Relaxed surfaces of CaZrTeO6 (P312)

Miller indices refer to the conventional cell with roughly a = 5.4 Å, c = 4.9 Å. A slab's termination, or an adsorbate's site, needn't be the most stable one. Unless it was free, the lattice is the bulk crystal's, which may come from another functional.

A (0001) slab (6 Ca, 36 O, 6 Te and 6 Zr atoms), relaxed in r2SCAN:
54
Lattice="5.3714 0 0 0 9.3036 0 0 0 29.8293" pbc="T T F"
Ca 0.131 9.056 8.129
O 1.833 2.705 8.768
O 4.789 4.792 8.797
O 1.39 6.754 8.814
O 2.136 0.056 8.925
O 4.383 1.56 8.867
O 4.255 7.481 8.935
Zr 0.107 3.152 9.754
Te 5.311 6.204 9.937
Te 2.764 1.556 9.969
Zr 2.604 7.71 10.206
O 3.695 2.904 10.949
O 0.823 4.806 10.935
O 1.156 1.707 11.026
O 3.717 6.174 11.044
O 3.429 0.117 11.091
O 0.718 7.601 11.097
Ca 2.69 4.529 12.416
Ca 0.011 0.13 12.473
O 4.665 4.757 13.828
O 1.632 6.29 13.807
O 4.506 7.564 13.81
O 1.971 0.13 13.853
O 4.256 1.688 13.868
O 1.766 2.872 13.874
Te 0.02 6.209 14.867
Zr 2.704 7.76 14.869
Te 2.666 1.557 14.963
Zr 5.353 3.108 14.96
O 3.392 0.105 16.001
O 1.054 1.638 16.023
O 3.551 2.912 16.019
O 0.715 4.782 15.976
O 3.801 6.34 15.961
O 0.92 7.524 15.956
Ca 2.675 4.782 17.357
Ca 5.367 9.181 17.414
O 1.967 2.949 18.732
O 4.628 4.769 18.738
O 4.34 1.522 18.785
O 1.529 6.359 18.803
O 1.863 0.154 18.894
O 4.362 7.556 18.881
Zr 0.082 3.058 19.623
Te 2.746 1.552 19.892
Te 5.294 6.208 19.86
Zr 2.579 7.803 20.075
O 3.803 2.83 20.894
O 0.55 4.708 20.904
O 3.268 0.14 21.032
O 1.295 2.102 21.015
O 3.674 6.212 20.962
O 0.853 7.357 21.061
Ca 2.554 4.404 21.7

A (0001) slab (3 Ca, 18 O, 3 Te and 3 Zr atoms), relaxed in r2SCAN with the first 9 atoms held:
27
Lattice="5.3714 0 0 -2.6857 4.6518 0 0 0 28.4339" pbc="T T F"
Ca 0 0 12.446
O 1.972 0.112 13.842
O 4.289 1.652 13.842
O 1.797 2.889 13.842
Te 2.686 1.551 14.915
Zr 0 3.101 14.915
O 3.4 0.112 15.987
O 1.082 1.652 15.987
O 3.575 2.889 15.987
Ca 0 0 8.611
O 2.216 0.015 8.597
O 4.251 1.912 8.597
O 1.59 2.726 8.597
Te 2.686 1.551 9.716
Zr 0 3.101 9.975
O 3.681 0.081 10.734
O 0.915 1.423 10.734
O 3.461 3.148 10.734
Ca 0 0 17.578
O 2.015 0.072 18.746
O 4.302 1.709 18.746
O 1.74 2.871 18.746
Te 2.686 1.551 19.794
Zr 0 3.101 20.099
O 3.416 0.161 20.876
O 1.117 1.613 20.876
O 3.524 2.878 20.876

A (10-12) slab (5 Ca, 30 O, 5 Te and 5 Zr atoms), relaxed in r2SCAN with the first 18 atoms held:
45
Lattice="5.3714 0 0 0 10.5321 0 0 0 26.2163" pbc="T T F"
O 1.972 3.066 10.992
Te 2.686 4.84 11.265
O 3.575 6.525 11.586
O 4.482 1.41 11.871
Ca 2.686 8.737 11.992
O 1.082 5.432 12.165
O 1.603 0.318 12.45
Zr 2.686 2.101 12.719
O 3.4 4.072 12.887
O 4.657 9.489 13.172
Te 0 0.731 13.445
O 0.889 2.416 13.766
O 1.797 7.833 14.051
Ca 0 4.627 14.172
O 3.768 1.323 14.346
O 4.289 6.741 14.631
Zr 0 8.524 14.899
O 0.714 10.495 15.068
O 4.27 9.465 7.454
O 1.562 8.725 7.795
Ca 2.702 6.922 8.262
Zr 2.807 0.005 8.527
O 3.522 1.704 8.582
O 4.859 7.102 8.709
Te 0.033 8.983 8.893
O 0.823 0.194 9.214
O 1.761 5.49 9.686
O 3.796 9.392 9.949
Ca 5.248 2.306 9.959
O 4.286 4.528 10.198
O 0.898 8.208 10.46
Zr 0.018 6.299 10.665
O 1.889 5.389 15.385
Te 2.663 7.149 15.681
O 3.581 8.86 15.918
O 4.38 3.74 16.043
Ca 2.739 0.5 16.391
O 1.129 7.938 16.481
O 1.595 2.575 16.584
Zr 2.623 4.451 17.267
O 3.291 6.375 17.282
O 4.759 1.126 17.455
Te 5.274 2.881 17.469
O 0.905 4.226 18.339
O 3.795 3.429 18.532
